Relaxed crystal structures

NaMgIrH6 (F-43m), relaxed in r2SCAN:
{"group": "F-43m", "cell": {"a": 6.821}, "sites": [["Na", "4a", 0, 0, 0], ["Mg", "4b", 0.5, 0.5, 0.5], ["Ir", "4c", 0.25, 0.25, 0.25], ["H", "24g", 0.007, 0.25, 0.25]]}

NaBaH3 (Pnma), relaxed in r2SCAN:
{"group": "Pnma", "cell": {"a": 6.161, "b": 8.636, "c": 6.092}, "sites": [["Ba", "4c", 0.0382, 0.25, 0.9913], ["Na", "4b", 0, 0, 0.5], ["H", "4c", 0.4757, 0.25, 0.0715], ["H", "8d", 0.2839, 0.0414, 0.7177]]}

NaBa2H5 (Cccm), relaxed in r2SCAN:
{"group": "Cccm", "cell": {"a": 14.022, "b": 6.4, "c": 5.965}, "sites": [["Ba", "8l", 0.1046, 0.7433, 0], ["Na", "4e", 0.25, 0.25, 0], ["H", "8g", 0.267, 0, 0.25], ["H", "8l", 0.0843, 0.1615, 0], ["H", "4b", 0, 0.5, 0.25]]}

NaH (Fm-3m), relaxed in r2SCAN:
{"group": "Fm-3m", "cell": {"a": 4.795}, "sites": [["Na", "4a", 0, 0, 0], ["H", "4b", 0.5, 0.5, 0.5]]}

RbNa2BaH5 (C2), relaxed in r2SCAN:
{"group": "I2", "cell": {"a": 18.502, "b": 6.07, "c": 6.136, "beta": 90.03}, "sites": [["Ba", "4c", 0.102, 0.5, 0.0048], ["Rb", "4c", 0.1079, -0.0008, 0.4976], ["Na", "2a", 0, 0.002, 0], ["Na", "2b", 0, 0.5004, 0.5], ["Na", "4c", 0.25, 0.9546, 0.9352], ["H", "4c", 0.9975, 0.2748, 0.2266], ["H", "4c", 0.9984, 0.7246, 0.2233], ["H", "4c", 0.132, 0.0175, 0.0088], ["H", "4c", 0.1325, 0.5029, 0.47], ["H", "4c", 0.2398, 0.5764, 0.9171]]}

KNa2BaH5 (C2), relaxed in r2SCAN:
{"group": "I2", "cell": {"a": 18.353, "b": 5.966, "c": 6.014, "beta": 90.27}, "sites": [["Ba", "4c", 0.1033, 0.5, 0.0041], ["K", "4c", 0.1057, -0.0005, 0.4972], ["Na", "2a", 0, 0.0006, 0], ["Na", "2b", 0, 0.5005, 0.5], ["Na", "4c", 0.25, 0.9532, 0.9385], ["H", "4c", 0.998, 0.2706, 0.2298], ["H", "4c", 0.9987, 0.7272, 0.2266], ["H", "4c", 0.1317, 0.0067, 0.0125], ["H", "4c", 0.1316, 0.5059, 0.4848], ["H", "4c", 0.2452, 0.5626, 0.9302]]}

CsNa2BaH5 (C2), relaxed in r2SCAN:
{"group": "I2", "cell": {"a": 18.395, "b": 6.281, "c": 6.375, "beta": 89.96}, "sites": [["Ba", "4c", 0.1012, 0.5, 0.0105], ["Cs", "4c", 0.113, 0.001, 0.5017], ["Na", "2a", 0, 0.0089, 0], ["Na", "2b", 0, 0.5032, 0.5], ["Na", "4c", 0.2501, 0.9729, 0.935], ["H", "4c", 0.9954, 0.2825, 0.2244], ["H", "4c", 0.997, 0.7243, 0.218], ["H", "4c", 0.1339, 0.0611, 0.0127], ["H", "4c", 0.1355, 0.5039, 0.4327], ["H", "4c", 0.2308, 0.6234, 0.8811]]}
